Relaxed crystal structures

Co2Si3 (P63/mmc), no spin, relaxed in r2SCAN:
{"group": "P6_3/mmc", "cell": {"a": 3.569, "c": 11.354}, "sites": [["Co", "4f", "1/3", "2/3", 0.144], ["Si", "2b", 0, 0, 0.25], ["Si", "4f", "1/3", "2/3", 0.5608]]}

Ni28Si42N (P1), no spin, relaxed in r2SCAN:
{"group": "P1", "cell": {"a": 9.65, "b": 9.711, "c": 11.066, "alpha": 90.35, "beta": 90.18, "gamma": 119.13}, "sites": [["Ni", "1a", 0.1905, 0.2381, 0.1431], ["Ni", "1a", 0.4867, 0.0889, 0.1423], ["Ni", "1a", 0.7771, 0.9637, 0.1397], ["Ni", "1a", 0.067, 0.815, 0.1405], ["Ni", "1a", 0.3573, 0.6644, 0.1418], ["Ni", "1a", 0.8245, 0.7695, 0.2454], ["Ni", "1a", 0.9084, 0.3938, 0.142], ["Ni", "1a", 0.2075, 0.2485, 0.3593], ["Ni", "1a", 0.4919, 0.1029, 0.3568], ["Ni", "1a", 0.778, 0.9669, 0.3592], ["Ni", "1a", 0.0714, 0.8212, 0.3596], ["Ni", "1a", 0.3428, 0.6733, 0.3593], ["Ni", "1a", 0.6304, 0.5259, 0.3391], ["Ni", "1a", 0.9217, 0.386, 0.3586], ["Ni", "1a", 0.2564, 0.056, 0.6431], ["Ni", "1a", 0.5386, 0.9126, 0.6433], ["Ni", "1a", 0.82, 0.7638, 0.6378], ["Ni", "1a", 0.1106, 0.6256, 0.645], ["Ni", "1a", 0.3975, 0.4841, 0.6442], ["Ni", "1a", 0.6811, 0.342, 0.6432], ["Ni", "1a", 0.9692, 0.2012, 0.6442], ["Ni", "1a", 0.2542, 0.0584, 0.857], ["Ni", "1a", 0.5372, 0.9107, 0.8566], ["Ni", "1a", 0.8425, 0.7898, 0.8454], ["Ni", "1a", 0.1109, 0.6252, 0.8584], ["Ni", "1a", 0.4049, 0.484, 0.8633], ["Ni", "1a", 0.6779, 0.3441, 0.8632], ["Ni", "1a", 0.9692, 0.203, 0.8571], ["Si", "1a", 0.0244, 0.0204, 0.2569], ["Si", "1a", 0.3018, 0.8588, 0.2463], ["Si", "1a", 0.578, 0.7362, 0.2614], ["Si", "1a", 0.8933, 0.5803, 0.2606], ["Si", "1a", 0.1557, 0.436, 0.2456], ["Si", "1a", 0.411, 0.2526, 0.2454], ["Si", "1a", 0.7295, 0.1532, 0.2462], ["Si", "1a", 0.0196, 0.0137, 0.7402], ["Si", "1a", 0.2986, 0.8628, 0.7531], ["Si", "1a", 0.5863, 0.7198, 0.7523], ["Si", "1a", 0.8707, 0.577, 0.7528], ["Si", "1a", 0.1622, 0.436, 0.7558], ["Si", "1a", 0.4417, 0.2902, 0.7479], ["Si", "1a", 0.7268, 0.151, 0.7539], ["Si", "1a", 0.2083, 0.2485, 0.5667], ["Si", "1a", 0.4947, 0.1051, 0.5647], ["Si", "1a", 0.7785, 0.965, 0.5666], ["Si", "1a", 0.0669, 0.8192, 0.5673], ["Si", "1a", 0.3493, 0.6749, 0.5666], ["Si", "1a", 0.6309, 0.5272, 0.5565], ["Si", "1a", 0.9198, 0.3894, 0.566], ["Si", "1a", 0.2077, 0.2507, 0.9375], ["Si", "1a", 0.4928, 0.1048, 0.9376], ["Si", "1a", 0.7803, 0.9672, 0.9323], ["Si", "1a", 0.0705, 0.8203, 0.9339], ["Si", "1a", 0.3507, 0.6724, 0.9342], ["Si", "1a", 0.6539, 0.5543, 0.9191], ["Si", "1a", 0.9187, 0.3928, 0.9353], ["Si", "1a", 0.2496, 0.0526, 0.0637], ["Si", "1a", 0.5375, 0.9053, 0.0617], ["Si", "1a", 0.8222, 0.7652, 0.0465], ["Si", "1a", 0.1147, 0.6236, 0.0662], ["Si", "1a", 0.4129, 0.4743, 0.0744], ["Si", "1a", 0.6653, 0.3482, 0.0748], ["Si", "1a", 0.9597, 0.2017, 0.0638], ["Si", "1a", 0.254, 0.0554, 0.4381], ["Si", "1a", 0.5368, 0.9103, 0.4356], ["Si", "1a", 0.8237, 0.7682, 0.4423], ["Si", "1a", 0.1067, 0.6236, 0.4381], ["Si", "1a", 0.3963, 0.4844, 0.4344], ["Si", "1a", 0.6812, 0.3393, 0.4337], ["Si", "1a", 0.9684, 0.1981, 0.4381], ["N", "1a", 0.5456, 0.4198, 0.1598]]}

Ni28Si42O (P1), no spin, relaxed in r2SCAN:
{"group": "P1", "cell": {"a": 9.657, "b": 9.694, "c": 11.151, "alpha": 90.35, "beta": 90.18, "gamma": 119.63}, "sites": [["Ni", "1a", 0.1905, 0.2381, 0.1431], ["Ni", "1a", 0.4855, 0.09, 0.1421], ["Ni", "1a", 0.7706, 0.9572, 0.1401], ["Ni", "1a", 0.0614, 0.8102, 0.1404], ["Ni", "1a", 0.3522, 0.6579, 0.1398], ["Ni", "1a", 0.815, 0.7592, 0.2442], ["Ni", "1a", 0.9005, 0.388, 0.1409], ["Ni", "1a", 0.2019, 0.2441, 0.3578], ["Ni", "1a", 0.4876, 0.0977, 0.3549], ["Ni", "1a", 0.7727, 0.9579, 0.3582], ["Ni", "1a", 0.0627, 0.8135, 0.3577], ["Ni", "1a", 0.3353, 0.6702, 0.357], ["Ni", "1a", 0.6276, 0.525, 0.3608], ["Ni", "1a", 0.9162, 0.3785, 0.3575], ["Ni", "1a", 0.2536, 0.0531, 0.641], ["Ni", "1a", 0.534, 0.9101, 0.6414], ["Ni", "1a", 0.8223, 0.768, 0.6412], ["Ni", "1a", 0.1065, 0.623, 0.6436], ["Ni", "1a", 0.3916, 0.4824, 0.6427], ["Ni", "1a", 0.678, 0.3372, 0.6419], ["Ni", "1a", 0.9664, 0.1987, 0.6428], ["Ni", "1a", 0.2505, 0.0553, 0.8556], ["Ni", "1a", 0.5335, 0.9076, 0.8552], ["Ni", "1a", 0.8422, 0.7921, 0.8463], ["Ni", "1a", 0.1048, 0.6222, 0.8567], ["Ni", "1a", 0.399, 0.4816, 0.8575], ["Ni", "1a", 0.6759, 0.3411, 0.8576], ["Ni", "1a", 0.9646, 0.1978, 0.8562], ["Si", "1a", 0.0204, 0.0136, 0.2529], ["Si", "1a", 0.2965, 0.856, 0.2433], ["Si", "1a", 0.5666, 0.7141, 0.2632], ["Si", "1a", 0.8706, 0.5637, 0.263], ["Si", "1a", 0.1483, 0.4304, 0.2472], ["Si", "1a", 0.4343, 0.2825, 0.2563], ["Si", "1a", 0.7243, 0.1444, 0.2494], ["Si", "1a", 0.0197, 0.0144, 0.7381], ["Si", "1a", 0.2953, 0.8608, 0.7515], ["Si", "1a", 0.5849, 0.7201, 0.7481], ["Si", "1a", 0.8679, 0.5772, 0.7478], ["Si", "1a", 0.1565, 0.4336, 0.7536], ["Si", "1a", 0.4387, 0.2891, 0.7438], ["Si", "1a", 0.7241, 0.1475, 0.7512], ["Si", "1a", 0.2049, 0.2444, 0.5642], ["Si", "1a", 0.49, 0.1011, 0.5613], ["Si", "1a", 0.7736, 0.9603, 0.5653], ["Si", "1a", 0.0629, 0.8159, 0.5647], ["Si", "1a", 0.3434, 0.6718, 0.5638], ["Si", "1a", 0.6293, 0.5274, 0.5652], ["Si", "1a", 0.9155, 0.3847, 0.5643], ["Si", "1a", 0.2018, 0.2447, 0.9362], ["Si", "1a", 0.4872, 0.0992, 0.9359], ["Si", "1a", 0.7745, 0.9624, 0.9345], ["Si", "1a", 0.0663, 0.8171, 0.9355], ["Si", "1a", 0.3443, 0.6689, 0.9324], ["Si", "1a", 0.651, 0.5531, 0.9099], ["Si", "1a", 0.9148, 0.3874, 0.9342], ["Si", "1a", 0.2472, 0.0508, 0.0644], ["Si", "1a", 0.532, 0.9023, 0.061], ["Si", "1a", 0.8152, 0.7581, 0.046], ["Si", "1a", 0.1093, 0.6196, 0.0648], ["Si", "1a", 0.4021, 0.4699, 0.0601], ["Si", "1a", 0.6623, 0.3392, 0.0605], ["Si", "1a", 0.9564, 0.1972, 0.064], ["Si", "1a", 0.2498, 0.0517, 0.4345], ["Si", "1a", 0.5331, 0.9061, 0.4338], ["Si", "1a", 0.8209, 0.7659, 0.4451], ["Si", "1a", 0.0996, 0.6186, 0.4368], ["Si", "1a", 0.3921, 0.483, 0.4341], ["Si", "1a", 0.6776, 0.3369, 0.4335], ["Si", "1a", 0.9635, 0.1921, 0.4372], ["O", "1a", 0.5295, 0.4014, 0.1193]]}

Co12Si18C (P31m), no spin, relaxed in r2SCAN:
{"group": "P31m", "cell": {"a": 6.206, "c": 11.344}, "sites": [["Co", "3c", 0.696, 0, 0.144], ["Co", "3c", 0.6475, 0, 0.3607], ["Co", "3c", 0.2976, 0, 0.6453], ["Co", "3c", 0.3469, 0, 0.8599], ["Si", "1a", 0, 0, 0.3019], ["Si", "2b", "1/3", "2/3", 0.2314], ["Si", "1a", 0, 0, 0.7792], ["Si", "2b", "1/3", "2/3", 0.7315], ["Si", "3c", 0.6406, 0, 0.5673], ["Si", "3c", 0.6805, 0, 0.9346], ["Si", "3c", 0.3564, 0, 0.061], ["Si", "3c", 0.3181, 0, 0.4433], ["C", "1a", 0, 0, 0.1365]]}

Co2Si3 (P63cm), no spin, relaxed in r2SCAN:
{"group": "P6_3cm", "cell": {"a": 6.114, "c": 11.435}, "sites": [["Co", "6c", 0.2861, 0, 0], ["Co", "6c", 0.3551, 0, 0.2161], ["Si", "2a", 0, 0, 0.138], ["Si", "4b", "1/3", "2/3", 0.0803], ["Si", "6c", 0.3093, 0, 0.7976], ["Si", "6c", 0.3666, 0, 0.421]]}

Ni2Si3 (P63/mmc), relaxed in LDA:
{"group": "P6_3/mmc", "cell": {"a": 3.624, "c": 10.97}, "sites": [["Ni", "4f", "1/3", "2/3", 0.1432], ["Si", "2b", 0, 0, 0.25], ["Si", "4f", "1/3", "2/3", 0.5651]]}
